Relaxed structures from a DFT study of an adlayer of RuCp on Ru(0001)

They can include metastable forms and reference structures, such as a clean host or a free molecule. Learned potentials proposed many of the starting structures, and made any amorphous part.

A slab (C5H5Ru101), relaxed in rev-vdW-DF2 with the first 50 atoms held:
111
Lattice="13.5531 0 0 -6.7765 11.7373 0 0 0 27.5" pbc="T T F"
Ru 0 1.565 6
Ru 2.711 1.565 6
Ru 5.421 1.565 6
Ru 8.132 1.565 6
Ru 10.842 1.565 6
Ru -1.355 3.912 6
Ru 1.355 3.912 6
Ru 4.066 3.912 6
Ru 6.777 3.912 6
Ru 9.487 3.912 6
Ru -2.711 6.26 6
Ru 0 6.26 6
Ru 2.711 6.26 6
Ru 5.421 6.26 6
Ru 8.132 6.26 6
Ru -4.066 8.607 6
Ru -1.355 8.607 6
Ru 1.355 8.607 6
Ru 4.066 8.607 6
Ru 6.776 8.607 6
Ru -5.421 10.955 6
Ru -2.711 10.955 6
Ru 0 10.955 6
Ru 2.711 10.955 6
Ru 5.421 10.955 6
Ru 1.355 0.782 8.138
Ru 4.066 0.782 8.138
Ru 6.777 0.782 8.138
Ru 9.487 0.782 8.138
Ru 12.198 0.782 8.138
Ru 0 3.13 8.138
Ru 2.711 3.13 8.138
Ru 5.421 3.13 8.138
Ru 8.132 3.13 8.138
Ru 10.843 3.13 8.138
Ru -1.355 5.477 8.138
Ru 1.355 5.477 8.138
Ru 4.066 5.477 8.138
Ru 6.777 5.477 8.138
Ru 9.487 5.477 8.138
Ru -2.711 7.825 8.138
Ru 0 7.825 8.138
Ru 2.711 7.825 8.138
Ru 5.421 7.825 8.138
Ru 8.132 7.825 8.138
Ru -4.066 10.172 8.138
Ru -1.355 10.172 8.138
Ru 1.355 10.172 8.138
Ru 4.066 10.172 8.138
Ru 6.777 10.172 8.138
Ru -0.001 1.565 10.277
Ru 2.709 1.566 10.278
Ru 5.419 1.57 10.271
Ru 8.131 1.566 10.268
Ru 10.843 1.568 10.273
Ru -1.357 3.91 10.273
Ru 1.355 3.913 10.288
Ru 4.068 3.91 10.272
Ru 6.774 3.911 10.276
Ru 9.489 3.911 10.277
Ru -2.712 6.26 10.268
Ru 0.003 6.256 10.273
Ru 2.707 6.257 10.268
Ru 5.42 6.26 10.268
Ru 8.132 6.263 10.276
Ru -4.072 8.607 10.271
Ru -1.358 8.614 10.27
Ru 1.354 8.608 10.281
Ru 4.067 8.612 10.268
Ru 6.78 8.607 10.272
Ru -5.423 10.956 10.278
Ru -2.714 10.957 10.287
Ru -0.007 10.954 10.269
Ru 2.715 10.954 10.272
Ru 5.421 10.955 10.288
Ru 1.355 0.783 12.345
Ru 4.068 0.788 12.341
Ru 6.772 0.791 12.339
Ru 9.491 0.792 12.341
Ru 12.194 0.786 12.341
Ru -0.005 3.131 12.341
Ru 2.717 3.129 12.341
Ru 5.422 3.131 12.348
Ru 8.131 3.132 12.338
Ru 10.841 3.131 12.346
Ru -1.361 5.47 12.341
Ru 4.074 5.47 12.341
Ru 6.778 5.477 12.337
Ru 9.485 5.477 12.338
Ru -2.72 7.824 12.339
Ru 5.433 7.821 12.341
Ru 8.132 7.824 12.347
Ru -4.069 10.168 12.341
Ru 6.78 10.168 12.341
Ru 1.354 5.467 12.353
Ru 2.846 7.747 12.389
Ru -0.129 7.755 12.385
Ru -1.367 10.18 12.351
Ru 4.075 10.179 12.353
Ru 1.351 10.319 12.386
Ru 1.368 8.609 14.129
H 1.664 6.325 16.044
H -0.723 7.602 16.023
C 0.254 8.076 16.042
H -0.245 10.268 16.032
C 1.515 7.402 16.063
H 3.615 8.198 16.062
C 2.546 8.39 16.065
C 0.507 9.484 16.056
C 1.922 9.679 16.062
H 2.433 10.638 16.054

A slab (C5H5Ru101), relaxed in rev-vdW-DF2 with the first 50 atoms held:
111
Lattice="13.5531 0 0 -6.7765 11.7373 0 0 0 27.5" pbc="T T F"
Ru 0 1.565 6
Ru 2.711 1.565 6
Ru 5.421 1.565 6
Ru 8.132 1.565 6
Ru 10.842 1.565 6
Ru -1.355 3.912 6
Ru 1.355 3.912 6
Ru 4.066 3.912 6
Ru 6.777 3.912 6
Ru 9.487 3.912 6
Ru -2.711 6.26 6
Ru 0 6.26 6
Ru 2.711 6.26 6
Ru 5.421 6.26 6
Ru 8.132 6.26 6
Ru -4.066 8.607 6
Ru -1.355 8.607 6
Ru 1.355 8.607 6
Ru 4.066 8.607 6
Ru 6.776 8.607 6
Ru -5.421 10.955 6
Ru -2.711 10.955 6
Ru 0 10.955 6
Ru 2.711 10.955 6
Ru 5.421 10.955 6
Ru 1.355 0.782 8.138
Ru 4.066 0.782 8.138
Ru 6.777 0.782 8.138
Ru 9.487 0.782 8.138
Ru 12.198 0.782 8.138
Ru 0 3.13 8.138
Ru 2.711 3.13 8.138
Ru 5.421 3.13 8.138
Ru 8.132 3.13 8.138
Ru 10.843 3.13 8.138
Ru -1.355 5.477 8.138
Ru 1.355 5.477 8.138
Ru 4.066 5.477 8.138
Ru 6.777 5.477 8.138
Ru 9.487 5.477 8.138
Ru -2.711 7.825 8.138
Ru 0 7.825 8.138
Ru 2.711 7.825 8.138
Ru 5.421 7.825 8.138
Ru 8.132 7.825 8.138
Ru -4.066 10.172 8.138
Ru -1.355 10.172 8.138
Ru 1.355 10.172 8.138
Ru 4.066 10.172 8.138
Ru 6.777 10.172 8.138
Ru -0.001 1.566 10.281
Ru 2.711 1.569 10.268
Ru 5.425 1.565 10.272
Ru 8.126 1.565 10.271
Ru 10.839 1.571 10.27
Ru -1.363 3.912 10.269
Ru 1.36 3.911 10.273
Ru 4.065 3.912 10.288
Ru 6.775 3.913 10.278
Ru 9.484 3.914 10.287
Ru -2.713 6.265 10.271
Ru -0.001 6.261 10.268
Ru 2.712 6.263 10.273
Ru 5.42 6.26 10.277
Ru 8.13 6.261 10.278
Ru -4.064 8.604 10.272
Ru -1.358 8.606 10.276
Ru 1.357 8.606 10.277
Ru 4.064 8.605 10.273
Ru 6.776 8.608 10.288
Ru -5.425 10.952 10.268
Ru -2.711 10.955 10.268
Ru 0 10.958 10.276
Ru 2.709 10.954 10.268
Ru 5.424 10.951 10.273
Ru 4.077 0.779 12.341
Ru 6.776 0.781 12.348
Ru 9.478 0.782 12.339
Ru 5.425 3.125 12.341
Ru 8.128 3.126 12.341
Ru -1.359 5.485 12.339
Ru 1.359 5.487 12.341
Ru 4.062 5.48 12.341
Ru 6.776 5.478 12.345
Ru 9.489 5.482 12.341
Ru -2.71 7.826 12.347
Ru -0.001 7.827 12.338
Ru 2.708 7.826 12.346
Ru 5.417 7.826 12.341
Ru 8.138 7.824 12.341
Ru -4.058 10.165 12.341
Ru -1.354 10.171 12.337
Ru 1.353 10.172 12.338
Ru 4.06 10.164 12.341
Ru 1.49 0.704 12.389
Ru 12.069 0.712 12.385
Ru 2.719 3.136 12.353
Ru 10.831 3.137 12.351
Ru -0.004 3.276 12.386
Ru 6.775 10.161 12.352
Ru 0.012 1.56 14.129
H 11.774 0.078 16.019
C 12.606 0.776 16.04
H 11.585 2.778 16.023
C 0.441 0.431 16.065
C 1.198 1.641 16.074
H 2.282 1.715 16.072
C -1.046 2.202 16.053
C 0.277 2.738 16.058
H 0.54 3.792 16.053
H -5.927 11.161 16.052

A slab (C10H10Ru102), relaxed in rev-vdW-DF2 with the first 50 atoms held:
122
Lattice="13.5531 0 0 -6.7765 11.7373 0 0 0 27.5" pbc="T T F"
Ru 0 1.565 6
Ru 2.711 1.565 6
Ru 5.421 1.565 6
Ru 8.132 1.565 6
Ru 10.842 1.565 6
Ru -1.355 3.912 6
Ru 1.355 3.912 6
Ru 4.066 3.912 6
Ru 6.777 3.912 6
Ru 9.487 3.912 6
Ru -2.711 6.26 6
Ru 0 6.26 6
Ru 2.711 6.26 6
Ru 5.421 6.26 6
Ru 8.132 6.26 6
Ru -4.066 8.607 6
Ru -1.355 8.607 6
Ru 1.355 8.607 6
Ru 4.066 8.607 6
Ru 6.776 8.607 6
Ru -5.421 10.955 6
Ru -2.711 10.955 6
Ru 0 10.955 6
Ru 2.711 10.955 6
Ru 5.421 10.955 6
Ru 1.355 0.782 8.138
Ru 4.066 0.782 8.138
Ru 6.777 0.782 8.138
Ru 9.487 0.782 8.138
Ru 12.198 0.782 8.138
Ru 0 3.13 8.138
Ru 2.711 3.13 8.138
Ru 5.421 3.13 8.138
Ru 8.132 3.13 8.138
Ru 10.843 3.13 8.138
Ru -1.355 5.477 8.138
Ru 1.355 5.477 8.138
Ru 4.066 5.477 8.138
Ru 6.777 5.477 8.138
Ru 9.487 5.477 8.138
Ru -2.711 7.825 8.138
Ru 0 7.825 8.138
Ru 2.711 7.825 8.138
Ru 5.421 7.825 8.138
Ru 8.132 7.825 8.138
Ru -4.066 10.172 8.138
Ru -1.355 10.172 8.138
Ru 1.355 10.172 8.138
Ru 4.066 10.172 8.138
Ru 6.777 10.172 8.138
Ru -0.001 1.572 10.268
Ru 2.71 1.565 10.281
Ru 5.42 1.569 10.271
Ru 8.133 1.569 10.267
Ru 10.837 1.565 10.263
Ru -1.355 3.912 10.288
Ru 1.348 3.91 10.267
Ru 4.071 3.91 10.285
Ru 6.78 3.909 10.284
Ru 9.484 3.912 10.278
Ru -2.712 6.263 10.278
Ru -0.003 6.264 10.264
Ru 2.712 6.258 10.265
Ru 5.42 6.26 10.266
Ru 8.132 6.26 10.27
Ru -4.061 8.606 10.284
Ru -1.358 8.604 10.267
Ru 1.35 8.611 10.269
Ru 4.067 8.607 10.281
Ru 6.776 8.608 10.266
Ru -5.418 10.951 10.285
Ru -2.715 10.953 10.27
Ru -0.003 10.956 10.279
Ru 2.704 10.957 10.269
Ru 5.423 10.954 10.265
Ru 6.787 0.783 12.34
Ru 9.483 0.79 12.344
Ru 12.192 0.789 12.34
Ru 8.137 3.125 12.346
Ru 10.839 3.127 12.338
Ru -1.355 5.482 12.338
Ru 1.348 5.479 12.34
Ru 6.782 5.472 12.342
Ru 9.489 5.476 12.341
Ru -2.704 7.823 12.346
Ru -0.009 7.824 12.344
Ru 8.139 7.822 12.342
Ru -1.35 10.163 12.34
Ru 1.347 10.178 12.346
Ru 1.225 0.716 12.386
Ru 4.196 0.707 12.393
Ru -0.013 3.138 12.356
Ru 5.439 3.135 12.353
Ru 2.702 3.276 12.388
Ru 4.068 5.475 12.351
Ru 5.552 7.749 12.395
Ru 2.584 7.761 12.382
Ru -4.062 10.154 12.352
Ru 6.78 10.172 12.351
Ru 4.057 10.314 12.384
Ru 2.718 1.565 14.133
Ru 4.078 8.608 14.133
H 0.882 0.127 16.012
C 1.731 0.805 16.041
H 0.758 2.83 16.014
H 2.1 7.364 16.008
C 3.012 7.954 16.039
C 3.088 9.381 16.047
H 2.245 10.066 16.003
C 3.11 0.425 16.074
C 3.895 1.617 16.086
H 4.981 1.665 16.085
C 1.664 2.232 16.053
C 3.001 2.735 16.066
H 3.288 3.783 16.057
H 4.634 6.394 16.068
C 4.348 7.442 16.081
C 5.247 8.55 16.09
H 6.332 8.488 16.096
C 4.467 9.751 16.065
H 4.852 10.767 16.053
H -3.283 11.146 16.059

A slab (C10H10Ru102), relaxed in rev-vdW-DF2 with the first 50 atoms held:
122
Lattice="13.5531 0 0 -6.7765 11.7373 0 0 0 27.5" pbc="T T F"
Ru 0 1.565 6
Ru 2.711 1.565 6
Ru 5.421 1.565 6
Ru 8.132 1.565 6
Ru 10.842 1.565 6
Ru -1.355 3.912 6
Ru 1.355 3.912 6
Ru 4.066 3.912 6
Ru 6.777 3.912 6
Ru 9.487 3.912 6
Ru -2.711 6.26 6
Ru 0 6.26 6
Ru 2.711 6.26 6
Ru 5.421 6.26 6
Ru 8.132 6.26 6
Ru -4.066 8.607 6
Ru -1.355 8.607 6
Ru 1.355 8.607 6
Ru 4.066 8.607 6
Ru 6.776 8.607 6
Ru -5.421 10.955 6
Ru -2.711 10.955 6
Ru 0 10.955 6
Ru 2.711 10.955 6
Ru 5.421 10.955 6
Ru 1.355 0.782 8.138
Ru 4.066 0.782 8.138
Ru 6.777 0.782 8.138
Ru 9.487 0.782 8.138
Ru 12.198 0.782 8.138
Ru 0 3.13 8.138
Ru 2.711 3.13 8.138
Ru 5.421 3.13 8.138
Ru 8.132 3.13 8.138
Ru 10.843 3.13 8.138
Ru -1.355 5.477 8.138
Ru 1.355 5.477 8.138
Ru 4.066 5.477 8.138
Ru 6.777 5.477 8.138
Ru 9.487 5.477 8.138
Ru -2.711 7.825 8.138
Ru 0 7.825 8.138
Ru 2.711 7.825 8.138
Ru 5.421 7.825 8.138
Ru 8.132 7.825 8.138
Ru -4.066 10.172 8.138
Ru -1.355 10.172 8.138
Ru 1.355 10.172 8.138
Ru 4.066 10.172 8.138
Ru 6.777 10.172 8.138
Ru 4.043 3.926 10.245
Ru -0.001 1.565 10.272
Ru 2.712 1.57 10.288
Ru 5.419 1.558 10.258
Ru 8.126 1.567 10.266
Ru 10.842 1.57 10.272
Ru -1.357 3.912 10.273
Ru 1.349 3.909 10.272
Ru 6.784 3.918 10.26
Ru 9.491 3.916 10.261
Ru -2.714 6.263 10.282
Ru -0.004 6.262 10.284
Ru 2.707 6.269 10.269
Ru 5.421 6.258 10.288
Ru 8.132 6.261 10.289
Ru -4.07 8.609 10.283
Ru -1.359 8.609 10.281
Ru 1.355 8.609 10.273
Ru 4.065 8.609 10.271
Ru 6.776 8.61 10.275
Ru -0.002 10.95 10.264
Ru -5.424 10.955 10.275
Ru -2.712 10.954 10.289
Ru 2.706 10.953 10.274
Ru 5.423 10.954 10.276
Ru 1.351 0.786 12.341
Ru 9.502 0.772 12.326
Ru 12.196 0.784 12.341
Ru -0.008 3.124 12.341
Ru 5.473 3.1 12.35
Ru 10.845 3.135 12.335
Ru -1.359 5.468 12.341
Ru 1.338 5.486 12.342
Ru 9.493 5.476 12.344
Ru -2.716 7.827 12.346
Ru 0.006 7.832 12.341
Ru 2.709 7.835 12.338
Ru 5.419 7.828 12.34
Ru 8.125 7.828 12.345
Ru -4.073 10.176 12.344
Ru -1.352 10.168 12.344
Ru 1.355 10.169 12.337
Ru 4.065 10.171 12.341
Ru 6.775 10.174 12.346
Ru 4.074 0.777 12.366
Ru 6.775 0.82 12.373
Ru 2.655 3.091 12.375
Ru 8.111 3.1 12.37
Ru 6.784 5.469 12.372
Ru 4.072 5.553 12.366
Ru 4.164 3.893 14.353
Ru 6.51 2.557 14.513
H 1.372 5.196 14.786
H 9.399 1.7 14.88
H 0.696 11.554 15.204
C 2.271 4.846 15.301
H 3.573 6.673 15.349
C 8.46 1.824 15.418
C 7.449 0.832 15.593
C 3.417 5.631 15.619
H 1.788 2.694 15.719
C 2.477 3.529 15.814
C 8.027 3.021 16.073
H 8.574 3.96 16.102
C 6.411 1.398 16.405
C 4.304 4.823 16.398
C 3.717 3.526 16.528
H 5.511 0.876 16.719
C 6.784 2.738 16.723
H 5.25 5.165 16.805
H 4.115 2.682 17.079
H 6.244 3.421 17.368

A slab (C10H10Ru102), relaxed in rev-vdW-DF2 with the first 50 atoms held:
122
Lattice="13.5531 0 0 -6.7765 11.7373 0 0 0 27.5" pbc="T T F"
Ru 0 1.565 6
Ru 2.711 1.565 6
Ru 5.421 1.565 6
Ru 8.132 1.565 6
Ru 10.842 1.565 6
Ru -1.355 3.912 6
Ru 1.355 3.912 6
Ru 4.066 3.912 6
Ru 6.777 3.912 6
Ru 9.487 3.912 6
Ru -2.711 6.26 6
Ru 0 6.26 6
Ru 2.711 6.26 6
Ru 5.421 6.26 6
Ru 8.132 6.26 6
Ru -4.066 8.607 6
Ru -1.355 8.607 6
Ru 1.355 8.607 6
Ru 4.066 8.607 6
Ru 6.776 8.607 6
Ru -5.421 10.955 6
Ru -2.711 10.955 6
Ru 0 10.955 6
Ru 2.711 10.955 6
Ru 5.421 10.955 6
Ru 1.355 0.782 8.138
Ru 4.066 0.782 8.138
Ru 6.777 0.782 8.138
Ru 9.487 0.782 8.138
Ru 12.198 0.782 8.138
Ru 0 3.13 8.138
Ru 2.711 3.13 8.138
Ru 5.421 3.13 8.138
Ru 8.132 3.13 8.138
Ru 10.843 3.13 8.138
Ru -1.355 5.477 8.138
Ru 1.355 5.477 8.138
Ru 4.066 5.477 8.138
Ru 6.777 5.477 8.138
Ru 9.487 5.477 8.138
Ru -2.711 7.825 8.138
Ru 0 7.825 8.138
Ru 2.711 7.825 8.138
Ru 5.421 7.825 8.138
Ru 8.132 7.825 8.138
Ru -4.066 10.172 8.138
Ru -1.355 10.172 8.138
Ru 1.355 10.172 8.138
Ru 4.066 10.172 8.138
Ru 6.777 10.172 8.138
Ru -0.005 1.569 10.27
Ru 2.712 1.565 10.281
Ru 5.42 1.566 10.267
Ru 8.136 1.564 10.284
Ru 10.84 1.561 10.267
Ru -1.358 3.914 10.278
Ru 1.349 3.914 10.268
Ru 4.069 3.911 10.265
Ru 6.78 3.909 10.285
Ru 9.483 3.91 10.269
Ru -2.711 6.264 10.271
Ru 0.002 6.264 10.267
Ru 2.705 6.26 10.263
Ru 5.421 6.267 10.269
Ru 8.131 6.261 10.281
Ru -4.061 8.605 10.285
Ru -1.352 8.604 10.284
Ru 1.352 8.607 10.278
Ru 4.066 8.607 10.287
Ru 6.77 8.604 10.267
Ru -5.42 10.952 10.265
Ru -2.712 10.954 10.265
Ru 0 10.955 10.27
Ru 2.709 10.958 10.278
Ru 5.418 10.959 10.264
Ru 6.784 0.78 12.342
Ru 9.494 0.78 12.346
Ru 12.189 0.781 12.344
Ru -0.009 3.136 12.346
Ru 10.848 3.12 12.34
Ru -1.344 5.478 12.34
Ru 1.352 5.485 12.344
Ru 4.06 5.484 12.34
Ru 0.005 7.819 12.346
Ru 2.707 7.822 12.338
Ru -1.35 10.168 12.342
Ru 1.358 10.171 12.341
Ru 4.066 10.177 12.338
Ru 6.769 10.175 12.34
Ru 1.229 0.72 12.381
Ru 4.197 0.706 12.395
Ru 5.425 3.13 12.352
Ru 8.136 3.112 12.352
Ru 2.701 3.272 12.386
Ru 6.646 5.412 12.387
Ru 9.619 5.401 12.389
Ru -2.692 7.83 12.352
Ru 5.408 7.833 12.356
Ru 8.123 7.97 12.39
Ru -4.064 10.169 12.351
Ru 2.723 1.568 14.133
Ru 8.144 6.262 14.133
H 0.495 0.793 15.981
C 1.519 1.152 16.026
H 1.275 3.387 16.024
H 8.449 3.953 16.017
H 6.063 5.236 16.024
C 7.042 5.706 16.048
H -3.151 5.822 16.046
H -4.056 10.99 16.029
C 2.695 0.339 16.061
H 4.873 0.888 16.099
C 3.833 1.201 16.087
C 1.931 2.521 16.055
C 3.358 2.552 16.088
H 3.973 3.447 16.091
C 8.301 5.029 16.055
C 9.333 6.016 16.062
C 7.296 7.113 16.078
C 8.711 7.304 16.079
H 6.545 7.898 16.064
H -4.325 8.26 16.077

A slab (C10H10Ru102), relaxed in rev-vdW-DF2 with the first 50 atoms held:
122
Lattice="13.5531 0 0 -6.7765 11.7373 0 0 0 27.5" pbc="T T F"
Ru 0 1.565 6
Ru 2.711 1.565 6
Ru 5.421 1.565 6
Ru 8.132 1.565 6
Ru 10.842 1.565 6
Ru -1.355 3.912 6
Ru 1.355 3.912 6
Ru 4.066 3.912 6
Ru 6.777 3.912 6
Ru 9.487 3.912 6
Ru -2.711 6.26 6
Ru 0 6.26 6
Ru 2.711 6.26 6
Ru 5.421 6.26 6
Ru 8.132 6.26 6
Ru -4.066 8.607 6
Ru -1.355 8.607 6
Ru 1.355 8.607 6
Ru 4.066 8.607 6
Ru 6.776 8.607 6
Ru -5.421 10.955 6
Ru -2.711 10.955 6
Ru 0 10.955 6
Ru 2.711 10.955 6
Ru 5.421 10.955 6
Ru 1.355 0.782 8.138
Ru 4.066 0.782 8.138
Ru 6.777 0.782 8.138
Ru 9.487 0.782 8.138
Ru 12.198 0.782 8.138
Ru 0 3.13 8.138
Ru 2.711 3.13 8.138
Ru 5.421 3.13 8.138
Ru 8.132 3.13 8.138
Ru 10.843 3.13 8.138
Ru -1.355 5.477 8.138
Ru 1.355 5.477 8.138
Ru 4.066 5.477 8.138
Ru 6.777 5.477 8.138
Ru 9.487 5.477 8.138
Ru -2.711 7.825 8.138
Ru 0 7.825 8.138
Ru 2.711 7.825 8.138
Ru 5.421 7.825 8.138
Ru 8.132 7.825 8.138
Ru -4.066 10.172 8.138
Ru -1.355 10.172 8.138
Ru 1.355 10.172 8.138
Ru 4.066 10.172 8.138
Ru 6.777 10.172 8.138
Ru 0 1.573 10.267
Ru 2.71 1.565 10.281
Ru 5.422 1.569 10.27
Ru 8.133 1.569 10.267
Ru 10.838 1.565 10.264
Ru -1.355 3.913 10.288
Ru 1.349 3.91 10.269
Ru 4.071 3.912 10.284
Ru 6.78 3.909 10.284
Ru 9.484 3.913 10.278
Ru -2.712 6.263 10.278
Ru -0.002 6.264 10.263
Ru 2.713 6.258 10.265
Ru 5.42 6.26 10.267
Ru 8.133 6.26 10.27
Ru -4.061 8.607 10.284
Ru -1.358 8.604 10.267
Ru 1.351 8.612 10.269
Ru 4.067 8.607 10.281
Ru 6.777 8.609 10.266
Ru -5.417 10.952 10.284
Ru -2.714 10.953 10.271
Ru -0.002 10.957 10.278
Ru 2.705 10.957 10.27
Ru 5.425 10.955 10.265
Ru 6.788 0.782 12.34
Ru 9.484 0.792 12.344
Ru 12.192 0.788 12.34
Ru 8.138 3.125 12.346
Ru 10.839 3.127 12.338
Ru -1.354 5.482 12.338
Ru 1.348 5.481 12.34
Ru 6.783 5.472 12.342
Ru 9.49 5.476 12.341
Ru -2.703 7.823 12.346
Ru -0.009 7.824 12.344
Ru 8.139 7.822 12.341
Ru -1.349 10.162 12.34
Ru 1.346 10.178 12.347
Ru 1.226 0.718 12.391
Ru 4.199 0.707 12.388
Ru -0.013 3.138 12.356
Ru 5.44 3.136 12.352
Ru 2.703 3.275 12.388
Ru 4.068 5.474 12.351
Ru 5.554 7.749 12.392
Ru 2.585 7.762 12.386
Ru -4.062 10.155 12.352
Ru 6.78 10.173 12.351
Ru 4.058 10.315 12.384
Ru 2.713 1.56 14.133
Ru 4.071 8.605 14.132
H 4.631 0.243 16.018
C 3.747 0.874 16.045
C 3.733 2.303 16.043
H 4.607 2.948 15.995
H 2.022 3.761 16.039
H 5.937 9.974 16.03
H 3.365 10.809 16.032
C 2.39 0.42 16.086
H 0.452 1.558 16.093
C 1.539 1.566 16.09
C 2.37 2.732 16.057
H 3.366 6.43 16.059
H 5.942 7.268 16.05
C 3.702 7.464 16.075
C 5.063 7.905 16.061
H 1.773 8.615 16.051
C 2.86 8.618 16.068
C 5.059 9.334 16.061
C 3.7 9.776 16.053
H -4.71 11.12 16.081

A slab (C15H15Ru103), relaxed in rev-vdW-DF2 with the first 50 atoms held:
133
Lattice="13.5531 0 0 -6.7765 11.7373 0 0 0 27.5" pbc="T T F"
Ru 0 1.565 6
Ru 2.711 1.565 6
Ru 5.421 1.565 6
Ru 8.132 1.565 6
Ru 10.842 1.565 6
Ru -1.355 3.912 6
Ru 1.355 3.912 6
Ru 4.066 3.912 6
Ru 6.777 3.912 6
Ru 9.487 3.912 6
Ru -2.711 6.26 6
Ru 0 6.26 6
Ru 2.711 6.26 6
Ru 5.421 6.26 6
Ru 8.132 6.26 6
Ru -4.066 8.607 6
Ru -1.355 8.607 6
Ru 1.355 8.607 6
Ru 4.066 8.607 6
Ru 6.776 8.607 6
Ru -5.421 10.955 6
Ru -2.711 10.955 6
Ru 0 10.955 6
Ru 2.711 10.955 6
Ru 5.421 10.955 6
Ru 1.355 0.782 8.138
Ru 4.066 0.782 8.138
Ru 6.777 0.782 8.138
Ru 9.487 0.782 8.138
Ru 12.198 0.782 8.138
Ru 0 3.13 8.138
Ru 2.711 3.13 8.138
Ru 5.421 3.13 8.138
Ru 8.132 3.13 8.138
Ru 10.843 3.13 8.138
Ru -1.355 5.477 8.138
Ru 1.355 5.477 8.138
Ru 4.066 5.477 8.138
Ru 6.777 5.477 8.138
Ru 9.487 5.477 8.138
Ru -2.711 7.825 8.138
Ru 0 7.825 8.138
Ru 2.711 7.825 8.138
Ru 5.421 7.825 8.138
Ru 8.132 7.825 8.138
Ru -4.066 10.172 8.138
Ru -1.355 10.172 8.138
Ru 1.355 10.172 8.138
Ru 4.066 10.172 8.138
Ru 6.777 10.172 8.138
Ru -0.005 1.565 10.27
Ru 2.714 1.571 10.284
Ru 5.413 1.567 10.284
Ru 8.131 1.566 10.269
Ru 10.841 1.564 10.277
Ru -1.36 3.916 10.281
Ru 1.351 3.914 10.267
Ru 4.068 3.906 10.285
Ru 6.776 3.913 10.268
Ru 9.49 3.915 10.279
Ru -2.712 6.261 10.279
Ru -0.006 6.264 10.278
Ru 2.707 6.261 10.269
Ru 5.421 6.263 10.269
Ru 8.135 6.262 10.282
Ru -4.067 8.603 10.28
Ru -1.357 8.604 10.281
Ru 1.355 8.61 10.278
Ru 4.067 8.611 10.265
Ru 6.776 8.607 10.277
Ru -5.42 10.954 10.268
Ru -2.71 10.955 10.268
Ru 0.002 10.954 10.271
Ru 2.711 10.953 10.264
Ru 5.418 10.955 10.265
Ru 1.365 0.787 12.341
Ru 6.763 0.792 12.346
Ru 9.504 0.782 12.326
Ru 12.176 0.779 12.327
Ru -0.015 3.139 12.341
Ru 8.152 3.139 12.338
Ru 10.84 3.126 12.345
Ru -1.345 5.473 12.347
Ru 1.333 5.489 12.339
Ru 4.063 5.467 12.341
Ru 6.789 5.485 12.34
Ru 9.478 5.471 12.346
Ru -2.712 7.836 12.346
Ru 0.003 7.828 12.345
Ru 2.701 7.841 12.325
Ru 5.428 7.844 12.326
Ru 8.127 7.828 12.345
Ru -4.066 10.152 12.339
Ru -1.352 10.157 12.341
Ru 1.369 10.158 12.328
Ru 4.067 10.172 12.342
Ru 6.768 10.159 12.325
Ru 4.047 0.732 12.452
Ru 5.474 3.14 12.454
Ru 2.671 3.173 12.45
Ru 5.36 1.541 14.509
Ru 2.699 1.625 14.504
Ru 4.109 3.89 14.504
H 8.321 0.557 14.671
H 3.478 6.95 14.662
H -6.396 11.272 14.682
H -0.33 2.111 15.08
H 6.054 6.256 15.096
H -0.343 10.41 15.102
C 7.406 0.696 15.246
C 3.815 6.088 15.238
C 0.95 0.268 15.252
C 0.547 1.619 15.5
C 5.18 5.751 15.507
C -0.345 11.419 15.513
C 2.134 0.005 16.001
C 7.058 1.863 15.989
H 7.631 2.786 16.013
H 1.891 5.241 16.002
C 2.977 5.205 15.98
H -4.122 10.789 16.038
C 5.492 0.212 16.427
C 1.47 2.188 16.407
C 5.189 4.673 16.422
C 2.46 1.203 16.715
C 5.864 1.561 16.719
C 3.834 4.322 16.712
H 1.41 3.193 16.809
H 6.079 4.217 16.84
H -2.125 11.407 16.844
H 3.268 1.322 17.427
H 5.368 2.211 17.431
H 3.517 3.569 17.425
